Relaxed structures from a DFT study of the reaction SiH2Cl2(g) → SiH2Cl* + Cl* (dissociative adsorption; the two halves go to the two atoms of one dimer) at whichever two nearby dimer atoms give the lowest path (bare Si and bare Si) on clean Si(001)-2×1, strained by −1.5% in its plane

They can include metastable forms and reference structures, such as a clean host or a free molecule. Learned potentials proposed many of the starting structures, and made any amorphous part.

A slab (Cl2H34Si113), relaxed in r2SCAN+rVV10 with the first 64 atoms held:
149
Lattice="15.1441 0 0 0 15.1441 0 0 0 27.5" pbc="T T F"
H 1.893 0.771 6
H 5.679 0.771 6
H 9.465 0.771 6
H 13.251 0.771 6
H 1.893 3.015 6
H 5.679 3.015 6
H 9.465 3.015 6
H 13.251 3.015 6
H 1.893 4.557 6
H 5.679 4.557 6
H 9.465 4.557 6
H 13.251 4.557 6
H 1.893 6.801 6
H 5.679 6.801 6
H 9.465 6.801 6
H 13.251 6.801 6
H 1.893 8.343 6
H 5.679 8.343 6
H 9.465 8.343 6
H 13.251 8.343 6
H 1.893 10.587 6
H 5.679 10.587 6
H 9.465 10.587 6
H 13.251 10.587 6
H 1.893 12.129 6
H 5.679 12.129 6
H 9.465 12.129 6
H 13.251 12.129 6
H 1.893 14.373 6
H 5.679 14.373 6
H 9.465 14.373 6
H 13.251 14.373 6
Si 1.893 1.893 6.98
Si 5.679 1.893 6.98
Si 9.465 1.893 6.98
Si 13.251 1.893 6.98
Si 1.893 5.679 6.98
Si 5.679 5.679 6.98
Si 9.465 5.679 6.98
Si 13.251 5.679 6.98
Si 1.893 9.465 6.98
Si 5.679 9.465 6.98
Si 9.465 9.465 6.98
Si 13.251 9.465 6.98
Si 1.893 13.251 6.98
Si 5.679 13.251 6.98
Si 9.465 13.251 6.98
Si 13.251 13.251 6.98
Si 0 1.893 8.354
Si 3.786 1.893 8.354
Si 7.572 1.893 8.354
Si 11.358 1.893 8.354
Si 0 5.679 8.354
Si 3.786 5.679 8.354
Si 7.572 5.679 8.354
Si 11.358 5.679 8.354
Si 0 9.465 8.354
Si 3.786 9.465 8.354
Si 7.572 9.465 8.354
Si 11.358 9.465 8.354
Si 0 13.251 8.354
Si 3.786 13.251 8.354
Si 7.572 13.251 8.354
Si 11.358 13.251 8.354
Si 3.85 0 9.725
Si 7.555 0 9.725
Si 11.421 0 9.725
Si 15.127 0 9.725
Si 3.803 3.786 9.726
Si 7.512 3.787 9.727
Si 11.373 3.786 9.727
Si 15.078 3.787 9.727
Si 3.85 7.572 9.725
Si 7.556 7.572 9.724
Si 11.422 7.571 9.724
Si 15.125 7.573 9.725
Si 3.804 11.358 9.726
Si 7.513 11.358 9.727
Si 11.378 11.359 9.724
Si 15.081 11.358 9.728
Si 1.921 0 11.001
Si 9.492 -0.001 11.002
Si 1.864 3.785 11.001
Si 9.438 3.789 11.01
Si 1.92 7.574 10.999
Si 9.494 7.57 10.999
Si 1.866 11.357 11.005
Si 9.444 11.359 11.002
Si 5.71 -0.001 11.193
Si 13.281 -0.001 11.193
Si 5.65 3.785 11.193
Si 13.218 3.789 11.197
Si 5.709 7.571 11.191
Si 13.28 7.573 11.194
Si 5.651 11.359 11.192
Si 13.221 11.357 11.197
Si 1.892 1.893 12.347
Si 9.466 1.89 12.348
Si 1.888 5.681 12.343
Si 9.474 9.465 12.337
Si 1.895 13.252 12.349
Si 9.467 13.251 12.348
Si 9.466 5.684 12.353
Si 1.896 9.462 12.351
Si 5.679 1.892 12.612
Si 13.249 1.892 12.612
Si 5.681 5.678 12.612
Si 13.24 5.684 12.617
Si 5.685 9.465 12.608
Si 13.242 9.463 12.617
Si 5.682 13.251 12.613
Si 13.249 13.251 12.615
Si 3.69 1.781 13.891
Si 11.261 1.779 13.891
Si 0.095 2.002 13.89
Si 7.668 1.998 13.889
Si 0.092 5.569 13.887
Si 7.675 5.571 13.881
Si 3.687 5.791 13.88
Si 11.254 5.811 13.903
Si 11.252 9.342 13.898
Si 3.698 9.359 13.888
Si 0.093 9.577 13.89
Si 7.688 9.568 13.858
Si 0.097 13.138 13.89
Si 7.671 13.132 13.892
Si 3.693 13.367 13.891
Si 11.259 13.364 13.894
Si 2.795 3.787 14.625
Si 10.381 3.793 14.621
Si 0.98 7.573 14.634
Si 2.801 11.361 14.631
Si 10.369 11.354 14.626
Si 0.99 15.142 14.633
Si 8.562 15.139 14.633
Si 8.497 7.571 14.738
Si 3.207 0.002 15.392
Si 10.777 0.001 15.393
Si 0.581 3.787 15.383
Si 8.168 3.784 15.367
Si 3.206 7.574 15.377
Si 10.772 7.578 15.429
Si 8.152 11.341 15.372
Si 0.584 11.357 15.388
H 5.601 5.489 16.507
Cl 7.117 7.877 17.105
Si 5.945 6.26 17.713
H 4.805 6.843 18.432
Cl 7.037 5.12 18.989

A slab (Cl2H34Si113), relaxed in r2SCAN+rVV10 with the first 64 atoms held:
149
Lattice="15.1441 0 0 0 15.1441 0 0 0 27.5" pbc="T T F"
H 1.893 0.771 6
H 5.679 0.771 6
H 9.465 0.771 6
H 13.251 0.771 6
H 1.893 3.015 6
H 5.679 3.015 6
H 9.465 3.015 6
H 13.251 3.015 6
H 1.893 4.557 6
H 5.679 4.557 6
H 9.465 4.557 6
H 13.251 4.557 6
H 1.893 6.801 6
H 5.679 6.801 6
H 9.465 6.801 6
H 13.251 6.801 6
H 1.893 8.343 6
H 5.679 8.343 6
H 9.465 8.343 6
H 13.251 8.343 6
H 1.893 10.587 6
H 5.679 10.587 6
H 9.465 10.587 6
H 13.251 10.587 6
H 1.893 12.129 6
H 5.679 12.129 6
H 9.465 12.129 6
H 13.251 12.129 6
H 1.893 14.373 6
H 5.679 14.373 6
H 9.465 14.373 6
H 13.251 14.373 6
Si 1.893 1.893 6.98
Si 5.679 1.893 6.98
Si 9.465 1.893 6.98
Si 13.251 1.893 6.98
Si 1.893 5.679 6.98
Si 5.679 5.679 6.98
Si 9.465 5.679 6.98
Si 13.251 5.679 6.98
Si 1.893 9.465 6.98
Si 5.679 9.465 6.98
Si 9.465 9.465 6.98
Si 13.251 9.465 6.98
Si 1.893 13.251 6.98
Si 5.679 13.251 6.98
Si 9.465 13.251 6.98
Si 13.251 13.251 6.98
Si 0 1.893 8.354
Si 3.786 1.893 8.354
Si 7.572 1.893 8.354
Si 11.358 1.893 8.354
Si 0 5.679 8.354
Si 3.786 5.679 8.354
Si 7.572 5.679 8.354
Si 11.358 5.679 8.354
Si 0 9.465 8.354
Si 3.786 9.465 8.354
Si 7.572 9.465 8.354
Si 11.358 9.465 8.354
Si 0 13.251 8.354
Si 3.786 13.251 8.354
Si 7.572 13.251 8.354
Si 11.358 13.251 8.354
Si 3.848 0 9.725
Si 7.554 0 9.726
Si 11.418 0 9.728
Si 15.124 0 9.726
Si 3.804 3.787 9.726
Si 7.51 3.786 9.727
Si 11.373 3.785 9.727
Si 15.079 3.786 9.726
Si 3.85 7.572 9.725
Si 7.556 7.573 9.725
Si 11.424 7.571 9.724
Si 15.127 7.572 9.726
Si 3.804 11.358 9.725
Si 7.512 11.357 9.727
Si 11.379 11.36 9.723
Si 15.081 11.358 9.726
Si 1.919 0 11.002
Si 9.49 -0.001 11.008
Si 1.864 3.788 11.003
Si 9.438 3.789 11.008
Si 1.922 7.572 11.002
Si 9.495 7.572 10.998
Si 1.866 11.356 11.002
Si 9.446 11.357 11
Si 5.707 0.002 11.192
Si 13.278 0 11.195
Si 5.651 3.788 11.195
Si 13.22 3.785 11.194
Si 5.708 7.572 11.192
Si 13.281 7.571 11.194
Si 5.651 11.357 11.192
Si 13.222 11.356 11.194
Si 1.89 1.894 12.345
Si 1.893 5.68 12.348
Si 9.462 5.685 12.346
Si 1.896 9.464 12.349
Si 9.476 9.467 12.337
Si 9.46 13.246 12.349
Si 1.891 13.25 12.344
Si 9.461 1.893 12.351
Si 5.678 1.894 12.612
Si 13.247 1.893 12.616
Si 5.683 5.682 12.615
Si 13.246 5.677 12.613
Si 5.683 9.464 12.609
Si 13.248 9.463 12.613
Si 5.675 13.252 12.608
Si 13.249 13.25 12.613
Si 3.688 1.783 13.887
Si 11.256 1.782 13.894
Si 0.095 2.004 13.89
Si 7.663 2.01 13.895
Si 0.094 5.565 13.89
Si 7.681 5.585 13.879
Si 3.692 5.791 13.889
Si 11.256 5.793 13.888
Si 11.262 9.336 13.896
Si 3.696 9.355 13.891
Si 0.095 9.575 13.887
Si 7.691 9.566 13.853
Si 0.096 13.138 13.889
Si 7.66 13.14 13.889
Si 3.687 13.364 13.887
Si 11.258 13.355 13.889
Si 0.989 -0.001 14.628
Si 8.553 0.003 14.629
Si 2.796 3.788 14.628
Si 10.362 3.79 14.627
Si 0.986 7.57 14.628
Si 10.375 11.345 14.622
Si 2.797 11.359 14.627
Si 8.5 7.581 14.766
Si 3.206 0.001 15.385
Si 0.579 3.786 15.388
Si 8.148 3.8 15.378
Si 3.202 7.572 15.383
Si 10.795 7.56 15.413
Si 8.148 11.344 15.363
Si 0.579 11.355 15.387
Si 10.768 15.139 15.383
Cl 7.263 7.671 17.038
H 9.538 9.395 17.515
Si 8.385 8.931 18.296
H 7.444 9.964 18.747
Cl 9.002 7.807 19.87

A slab (Cl2H34Si113), relaxed in r2SCAN+rVV10 with the first 64 atoms held:
149
Lattice="15.1441 0 0 0 15.1441 0 0 0 27.5" pbc="T T F"
H 1.893 0.771 6
H 5.679 0.771 6
H 9.465 0.771 6
H 13.251 0.771 6
H 1.893 3.015 6
H 5.679 3.015 6
H 9.465 3.015 6
H 13.251 3.015 6
H 1.893 4.557 6
H 5.679 4.557 6
H 9.465 4.557 6
H 13.251 4.557 6
H 1.893 6.801 6
H 5.679 6.801 6
H 9.465 6.801 6
H 13.251 6.801 6
H 1.893 8.343 6
H 5.679 8.343 6
H 9.465 8.343 6
H 13.251 8.343 6
H 1.893 10.587 6
H 5.679 10.587 6
H 9.465 10.587 6
H 13.251 10.587 6
H 1.893 12.129 6
H 5.679 12.129 6
H 9.465 12.129 6
H 13.251 12.129 6
H 1.893 14.373 6
H 5.679 14.373 6
H 9.465 14.373 6
H 13.251 14.373 6
Si 1.893 1.893 6.98
Si 5.679 1.893 6.98
Si 9.465 1.893 6.98
Si 13.251 1.893 6.98
Si 1.893 5.679 6.98
Si 5.679 5.679 6.98
Si 9.465 5.679 6.98
Si 13.251 5.679 6.98
Si 1.893 9.465 6.98
Si 5.679 9.465 6.98
Si 9.465 9.465 6.98
Si 13.251 9.465 6.98
Si 1.893 13.251 6.98
Si 5.679 13.251 6.98
Si 9.465 13.251 6.98
Si 13.251 13.251 6.98
Si 0 1.893 8.354
Si 3.786 1.893 8.354
Si 7.572 1.893 8.354
Si 11.358 1.893 8.354
Si 0 5.679 8.354
Si 3.786 5.679 8.354
Si 7.572 5.679 8.354
Si 11.358 5.679 8.354
Si 0 9.465 8.354
Si 3.786 9.465 8.354
Si 7.572 9.465 8.354
Si 11.358 9.465 8.354
Si 0 13.251 8.354
Si 3.786 13.251 8.354
Si 7.572 13.251 8.354
Si 11.358 13.251 8.354
Si 3.851 0 9.726
Si 7.555 0 9.726
Si 11.419 0 9.726
Si 15.125 0 9.725
Si 3.804 3.786 9.726
Si 7.511 3.786 9.727
Si 11.375 3.785 9.725
Si 15.079 3.786 9.725
Si 3.85 7.572 9.725
Si 7.554 7.572 9.724
Si 11.423 7.572 9.723
Si 15.127 7.572 9.725
Si 3.804 11.358 9.725
Si 7.511 11.358 9.727
Si 11.376 11.359 9.725
Si 15.079 11.358 9.725
Si 1.92 0 11
Si 9.491 0 11.005
Si 1.865 3.786 11
Si 9.441 3.785 11.005
Si 1.921 7.572 11
Si 9.494 7.572 10.995
Si 1.865 11.357 11.001
Si 9.441 11.359 11.004
Si 5.709 0 11.195
Si 13.279 0 11.194
Si 5.65 3.786 11.194
Si 13.22 3.787 11.194
Si 5.707 7.572 11.192
Si 13.28 7.572 11.192
Si 5.65 11.359 11.193
Si 13.22 11.358 11.194
Si 1.89 1.892 12.345
Si 1.891 5.679 12.346
Si 9.464 5.681 12.339
Si 1.891 9.464 12.347
Si 9.464 9.464 12.338
Si 1.891 13.251 12.345
Si 9.462 1.893 12.352
Si 9.462 13.251 12.351
Si 5.679 1.894 12.615
Si 13.247 1.893 12.613
Si 5.679 5.679 12.612
Si 13.246 5.68 12.613
Si 5.679 9.465 12.611
Si 13.246 9.464 12.612
Si 5.679 13.251 12.615
Si 13.248 13.251 12.614
Si 3.686 1.781 13.888
Si 11.259 1.781 13.894
Si 0.094 2.004 13.889
Si 7.666 2.007 13.897
Si 0.094 5.566 13.889
Si 7.683 5.572 13.865
Si 3.689 5.793 13.888
Si 11.254 5.797 13.886
Si 11.254 9.35 13.886
Si 3.689 9.353 13.888
Si 0.093 9.575 13.889
Si 7.683 9.571 13.863
Si 0.095 13.137 13.889
Si 7.666 13.136 13.896
Si 3.687 13.365 13.889
Si 11.258 13.365 13.894
Si 0.986 -0.001 14.63
Si 8.557 0 14.635
Si 2.795 3.788 14.627
Si 10.365 3.79 14.622
Si 0.986 7.571 14.631
Si 2.796 11.359 14.627
Si 10.363 11.356 14.621
Si 8.468 7.572 14.767
Si 3.201 0.001 15.388
Si 10.773 0.001 15.391
Si 0.581 3.785 15.387
Si 8.153 3.8 15.379
Si 3.203 7.573 15.388
Si 10.774 7.573 15.39
Si 8.151 11.343 15.378
Si 0.581 11.356 15.387
Cl 7.306 7.573 17.024
H 9.611 8.982 18.086
H 9.678 6.486 18.295
Si 8.908 7.731 18.39
Cl 8.015 7.859 20.214

A slab (Cl2H34Si113), relaxed in r2SCAN+rVV10 with the first 64 atoms held:
149
Lattice="15.1441 0 0 0 15.1441 0 0 0 27.5" pbc="T T F"
H 1.893 0.771 6
H 5.679 0.771 6
H 9.465 0.771 6
H 13.251 0.771 6
H 1.893 3.015 6
H 5.679 3.015 6
H 9.465 3.015 6
H 13.251 3.015 6
H 1.893 4.557 6
H 5.679 4.557 6
H 9.465 4.557 6
H 13.251 4.557 6
H 1.893 6.801 6
H 5.679 6.801 6
H 9.465 6.801 6
H 13.251 6.801 6
H 1.893 8.343 6
H 5.679 8.343 6
H 9.465 8.343 6
H 13.251 8.343 6
H 1.893 10.587 6
H 5.679 10.587 6
H 9.465 10.587 6
H 13.251 10.587 6
H 1.893 12.129 6
H 5.679 12.129 6
H 9.465 12.129 6
H 13.251 12.129 6
H 1.893 14.373 6
H 5.679 14.373 6
H 9.465 14.373 6
H 13.251 14.373 6
Si 1.893 1.893 6.98
Si 5.679 1.893 6.98
Si 9.465 1.893 6.98
Si 13.251 1.893 6.98
Si 1.893 5.679 6.98
Si 5.679 5.679 6.98
Si 9.465 5.679 6.98
Si 13.251 5.679 6.98
Si 1.893 9.465 6.98
Si 5.679 9.465 6.98
Si 9.465 9.465 6.98
Si 13.251 9.465 6.98
Si 1.893 13.251 6.98
Si 5.679 13.251 6.98
Si 9.465 13.251 6.98
Si 13.251 13.251 6.98
Si 0 1.893 8.354
Si 3.786 1.893 8.354
Si 7.572 1.893 8.354
Si 11.358 1.893 8.354
Si 0 5.679 8.354
Si 3.786 5.679 8.354
Si 7.572 5.679 8.354
Si 11.358 5.679 8.354
Si 0 9.465 8.354
Si 3.786 9.465 8.354
Si 7.572 9.465 8.354
Si 11.358 9.465 8.354
Si 0 13.251 8.354
Si 3.786 13.251 8.354
Si 7.572 13.251 8.354
Si 11.358 13.251 8.354
Si 3.849 0 9.726
Si 7.558 0 9.728
Si 11.423 0 9.728
Si 15.125 0 9.729
Si 3.806 3.785 9.724
Si 7.514 3.787 9.73
Si 11.374 3.785 9.727
Si 15.086 3.784 9.723
Si 3.846 7.572 9.725
Si 7.542 7.572 9.72
Si 11.417 7.572 9.722
Si 15.129 7.572 9.725
Si 3.805 11.359 9.724
Si 7.513 11.358 9.73
Si 11.375 11.359 9.727
Si 15.087 11.36 9.724
Si 1.92 -0.001 11.003
Si 9.497 -0.001 11.009
Si 1.87 3.785 11.001
Si 9.443 3.789 11.015
Si 1.92 7.572 11.005
Si 9.482 7.571 10.985
Si 1.869 11.357 11.003
Si 9.443 11.354 11.014
Si 5.709 0 11.194
Si 13.279 0.001 11.202
Si 5.65 3.787 11.194
Si 13.227 3.778 11.186
Si 5.701 7.573 11.196
Si 13.277 7.572 11.187
Si 5.649 11.358 11.194
Si 13.227 11.368 11.186
Si 1.892 1.893 12.347
Si 1.895 5.675 12.346
Si 9.432 5.694 12.337
Si 9.431 9.449 12.336
Si 1.894 9.466 12.349
Si 1.893 13.25 12.347
Si 9.464 1.892 12.359
Si 9.465 13.25 12.358
Si 5.675 1.893 12.612
Si 13.25 1.896 12.623
Si 5.675 5.677 12.614
Si 13.273 5.673 12.597
Si 5.675 9.468 12.614
Si 13.273 9.472 12.594
Si 5.676 13.252 12.612
Si 13.251 13.25 12.623
Si 11.265 5.708 13.833
Si 11.265 9.438 13.829
Si 3.687 1.784 13.89
Si 11.26 1.776 13.909
Si 0.1 2.009 13.895
Si 7.661 1.999 13.896
Si 0.106 5.564 13.887
Si 7.673 5.607 13.876
Si 3.687 5.795 13.893
Si 3.688 9.352 13.894
Si 7.673 9.54 13.875
Si 0.102 9.58 13.89
Si 0.101 13.137 13.894
Si 7.663 13.144 13.895
Si 3.688 13.363 13.891
Si 11.261 13.372 13.908
Si 0.992 0.001 14.631
Si 8.558 0.001 14.642
Si 2.798 3.79 14.633
Si 10.313 3.754 14.644
Si 0.98 7.572 14.635
Si 2.797 11.357 14.632
Si 10.315 11.394 14.643
Si 8.202 7.574 15.037
Si 10.602 7.575 15.085
Si 3.208 0.001 15.389
Si 10.774 0.002 15.405
Si 0.582 3.79 15.395
Si 8.105 3.804 15.369
Si 3.198 7.573 15.395
Si 8.106 11.342 15.37
Si 0.583 11.357 15.394
Cl 13.575 7.299 17.035
Cl 7.485 7.575 16.993
Si 11.521 7.555 17.226
H 11.301 8.835 17.939
H 11.019 6.421 18.035

A slab (Cl2H34Si113), relaxed in r2SCAN+rVV10 with the first 64 atoms held:
149
Lattice="15.1441 0 0 0 15.1441 0 0 0 27.5" pbc="T T F"
H 1.893 0.771 6
H 5.679 0.771 6
H 9.465 0.771 6
H 13.251 0.771 6
H 1.893 3.015 6
H 5.679 3.015 6
H 9.465 3.015 6
H 13.251 3.015 6
H 1.893 4.557 6
H 5.679 4.557 6
H 9.465 4.557 6
H 13.251 4.557 6
H 1.893 6.801 6
H 5.679 6.801 6
H 9.465 6.801 6
H 13.251 6.801 6
H 1.893 8.343 6
H 5.679 8.343 6
H 9.465 8.343 6
H 13.251 8.343 6
H 1.893 10.587 6
H 5.679 10.587 6
H 9.465 10.587 6
H 13.251 10.587 6
H 1.893 12.129 6
H 5.679 12.129 6
H 9.465 12.129 6
H 13.251 12.129 6
H 1.893 14.373 6
H 5.679 14.373 6
H 9.465 14.373 6
H 13.251 14.373 6
Si 1.893 1.893 6.98
Si 5.679 1.893 6.98
Si 9.465 1.893 6.98
Si 13.251 1.893 6.98
Si 1.893 5.679 6.98
Si 5.679 5.679 6.98
Si 9.465 5.679 6.98
Si 13.251 5.679 6.98
Si 1.893 9.465 6.98
Si 5.679 9.465 6.98
Si 9.465 9.465 6.98
Si 13.251 9.465 6.98
Si 1.893 13.251 6.98
Si 5.679 13.251 6.98
Si 9.465 13.251 6.98
Si 13.251 13.251 6.98
Si 0 1.893 8.354
Si 3.786 1.893 8.354
Si 7.572 1.893 8.354
Si 11.358 1.893 8.354
Si 0 5.679 8.354
Si 3.786 5.679 8.354
Si 7.572 5.679 8.354
Si 11.358 5.679 8.354
Si 0 9.465 8.354
Si 3.786 9.465 8.354
Si 7.572 9.465 8.354
Si 11.358 9.465 8.354
Si 0 13.251 8.354
Si 3.786 13.251 8.354
Si 7.572 13.251 8.354
Si 11.358 13.251 8.354
Si 3.851 0 9.725
Si 7.559 -0.001 9.729
Si 11.424 -0.001 9.726
Si 15.127 0 9.728
Si 3.806 3.786 9.726
Si 7.516 3.787 9.732
Si 11.372 3.786 9.728
Si 15.085 3.785 9.724
Si 3.845 7.571 9.725
Si 7.539 7.572 9.717
Si 11.417 7.571 9.72
Si 15.128 7.572 9.726
Si 3.806 11.359 9.724
Si 7.515 11.358 9.729
Si 11.377 11.361 9.724
Si 15.085 11.36 9.723
Si 1.922 0.002 11.003
Si 1.868 3.788 11.003
Si 9.443 3.791 11.021
Si 1.919 7.572 11.007
Si 9.479 7.567 10.977
Si 1.868 11.359 11
Si 9.446 11.359 11.01
Si 9.499 15.142 11.008
Si 5.709 0 11.195
Si 13.28 0 11.199
Si 5.651 3.788 11.197
Si 13.224 3.779 11.188
Si 5.698 7.57 11.196
Si 13.275 7.572 11.185
Si 5.65 11.358 11.193
Si 13.226 11.367 11.186
Si 1.894 1.894 12.348
Si 9.421 5.7 12.342
Si 9.433 9.449 12.318
Si 1.891 9.468 12.348
Si 1.893 13.251 12.346
Si 9.47 1.889 12.359
Si 1.892 5.678 12.354
Si 9.465 13.251 12.363
Si 5.676 1.892 12.614
Si 13.251 1.893 12.621
Si 5.677 5.677 12.62
Si 13.265 5.676 12.598
Si 5.676 9.467 12.61
Si 13.267 9.47 12.593
Si 5.676 13.252 12.614
Si 13.249 13.251 12.622
Si 11.254 5.711 13.835
Si 11.254 9.436 13.824
Si 3.688 1.785 13.893
Si 11.265 1.767 13.909
Si 0.099 2.006 13.893
Si 7.666 1.991 13.893
Si 0.095 5.56 13.896
Si 7.67 5.616 13.89
Si 3.689 5.793 13.898
Si 3.689 9.355 13.889
Si 7.683 9.524 13.853
Si 0.096 9.582 13.891
Si 0.099 13.137 13.892
Si 7.66 13.142 13.901
Si 3.687 13.365 13.892
Si 11.264 13.375 13.914
Si 0.991 0 14.631
Si 10.317 3.745 14.631
Si 2.797 3.79 14.64
Si 0.979 7.572 14.627
Si 2.795 11.359 14.631
Si 10.314 11.396 14.633
Si 8.561 15.139 14.647
Si 8.165 7.582 15.078
Si 10.564 7.577 15.086
Si 3.205 0.002 15.39
Si 10.778 0 15.413
Si 0.579 3.783 15.398
Si 8.12 3.796 15.357
Si 3.19 7.577 15.386
Si 8.108 11.324 15.354
Si 0.58 11.359 15.395
Cl 11.391 7.588 16.993
H 6.123 8.855 17.108
Si 7.146 7.783 17.184
Cl 6.148 6.035 17.656
H 8.099 8.075 18.278

A slab (Cl2H34Si113), relaxed in r2SCAN+rVV10 with the first 64 atoms held:
149
Lattice="15.1441 0 0 0 15.1441 0 0 0 27.5" pbc="T T F"
H 1.893 0.771 6
H 5.679 0.771 6
H 9.465 0.771 6
H 13.251 0.771 6
H 1.893 3.015 6
H 5.679 3.015 6
H 9.465 3.015 6
H 13.251 3.015 6
H 1.893 4.557 6
H 5.679 4.557 6
H 9.465 4.557 6
H 13.251 4.557 6
H 1.893 6.801 6
H 5.679 6.801 6
H 9.465 6.801 6
H 13.251 6.801 6
H 1.893 8.343 6
H 5.679 8.343 6
H 9.465 8.343 6
H 13.251 8.343 6
H 1.893 10.587 6
H 5.679 10.587 6
H 9.465 10.587 6
H 13.251 10.587 6
H 1.893 12.129 6
H 5.679 12.129 6
H 9.465 12.129 6
H 13.251 12.129 6
H 1.893 14.373 6
H 5.679 14.373 6
H 9.465 14.373 6
H 13.251 14.373 6
Si 1.893 1.893 6.98
Si 5.679 1.893 6.98
Si 9.465 1.893 6.98
Si 13.251 1.893 6.98
Si 1.893 5.679 6.98
Si 5.679 5.679 6.98
Si 9.465 5.679 6.98
Si 13.251 5.679 6.98
Si 1.893 9.465 6.98
Si 5.679 9.465 6.98
Si 9.465 9.465 6.98
Si 13.251 9.465 6.98
Si 1.893 13.251 6.98
Si 5.679 13.251 6.98
Si 9.465 13.251 6.98
Si 13.251 13.251 6.98
Si 0 1.893 8.354
Si 3.786 1.893 8.354
Si 7.572 1.893 8.354
Si 11.358 1.893 8.354
Si 0 5.679 8.354
Si 3.786 5.679 8.354
Si 7.572 5.679 8.354
Si 11.358 5.679 8.354
Si 0 9.465 8.354
Si 3.786 9.465 8.354
Si 7.572 9.465 8.354
Si 11.358 9.465 8.354
Si 0 13.251 8.354
Si 3.786 13.251 8.354
Si 7.572 13.251 8.354
Si 11.358 13.251 8.354
Si 3.851 0 9.725
Si 7.559 0.001 9.729
Si 11.424 0.001 9.726
Si 15.127 0 9.728
Si 3.806 3.785 9.724
Si 7.515 3.786 9.73
Si 11.376 3.784 9.724
Si 15.085 3.784 9.722
Si 3.845 7.573 9.725
Si 7.539 7.573 9.717
Si 11.417 7.573 9.72
Si 15.129 7.572 9.726
Si 3.806 11.358 9.726
Si 7.515 11.357 9.732
Si 11.373 11.358 9.728
Si 15.085 11.359 9.724
Si 1.922 -0.001 11.003
Si 9.499 0.003 11.007
Si 1.868 3.785 11
Si 9.446 3.785 11.011
Si 1.919 7.573 11.007
Si 9.479 7.578 10.977
Si 1.868 11.357 11.003
Si 9.443 11.353 11.021
Si 5.709 0 11.195
Si 13.28 0 11.199
Si 5.651 3.786 11.193
Si 13.226 3.777 11.186
Si 5.698 7.575 11.196
Si 13.275 7.573 11.185
Si 5.651 11.356 11.197
Si 13.224 11.366 11.188
Si 1.893 1.893 12.346
Si 1.89 5.676 12.348
Si 9.431 5.697 12.318
Si 9.421 9.445 12.343
Si 1.894 13.25 12.348
Si 9.465 1.894 12.365
Si 1.893 9.466 12.354
Si 9.47 13.256 12.357
Si 5.675 1.893 12.613
Si 13.249 1.893 12.621
Si 5.676 5.677 12.611
Si 13.267 5.674 12.593
Si 5.677 9.468 12.62
Si 13.265 9.469 12.597
Si 5.677 13.252 12.614
Si 13.251 13.251 12.621
Si 11.254 5.707 13.823
Si 11.255 9.432 13.835
Si 3.687 1.782 13.892
Si 11.265 1.769 13.915
Si 0.099 2.005 13.892
Si 7.659 2.001 13.902
Si 0.096 5.558 13.892
Si 7.682 5.62 13.855
Si 3.687 5.79 13.889
Si 3.689 9.352 13.898
Si 7.67 9.529 13.89
Si 0.095 9.582 13.895
Si 0.1 13.135 13.893
Si 7.667 13.152 13.891
Si 3.688 13.361 13.893
Si 11.265 13.377 13.907
Si 8.561 0.004 14.647
Si 10.315 3.748 14.632
Si 2.795 3.787 14.631
Si 0.978 7.569 14.626
Si 2.798 11.356 14.64
Si 10.317 11.399 14.63
Si 0.992 15.142 14.63
Si 8.166 7.564 15.079
Si 10.565 7.566 15.086
Si 3.205 0 15.39
Si 10.778 -0.001 15.413
Si 0.579 3.782 15.396
Si 8.109 3.819 15.354
Si 3.189 7.568 15.386
Si 8.121 11.349 15.356
Si 0.58 11.359 15.398
Cl 11.394 7.556 16.991
H 6.167 6.282 17.155
Si 7.155 7.388 17.192
Cl 6.103 9.118 17.611
H 8.119 7.162 18.293
